Relaxed structures: Pm-3m TbMg(110) on Pnma GeSe(001)

2 cells of TbMg(110) on 1 of GeSe(001), with [001] along [010]; the film is strained by +1.8% and −0.1% in the plane and +0.1% along its normal. The learned potential PET-MAD placed the film on the substrate, for up to three pairs of terminations. DFT then relaxed up to 6 Å on each side of the interface, with the rest of the substrate held and the rest of the film rigid, and the same atoms of each slab alone.

The strained slab of Pm-3m TbMg(110) alone (10 Mg and 10 Tb atoms), relaxed in r2SCAN+rVV10:
20
Lattice="3.7854 0 0 0 10.9043 0 0 0 24" pbc="T T F"
Mg 2.834 4.784 6.499
Mg 2.834 10.236 6.499
Tb 0.942 2.058 6.84
Tb 0.942 7.51 6.84
Tb 0.941 4.786 9.203
Tb 0.941 10.238 9.203
Mg 2.834 2.06 9.404
Mg 2.834 7.512 9.404
Tb 0.942 2.06 12.002
Mg 2.834 4.786 12.002
Tb 0.942 7.513 12.002
Mg 2.834 10.239 12.002
Mg 2.834 2.063 14.631
Mg 2.834 7.515 14.631
Tb 0.937 4.787 14.726
Tb 0.937 10.239 14.726
Tb 0.941 2.051 17.227
Tb 0.941 7.504 17.227
Mg 2.833 4.779 17.404
Mg 2.833 10.231 17.404
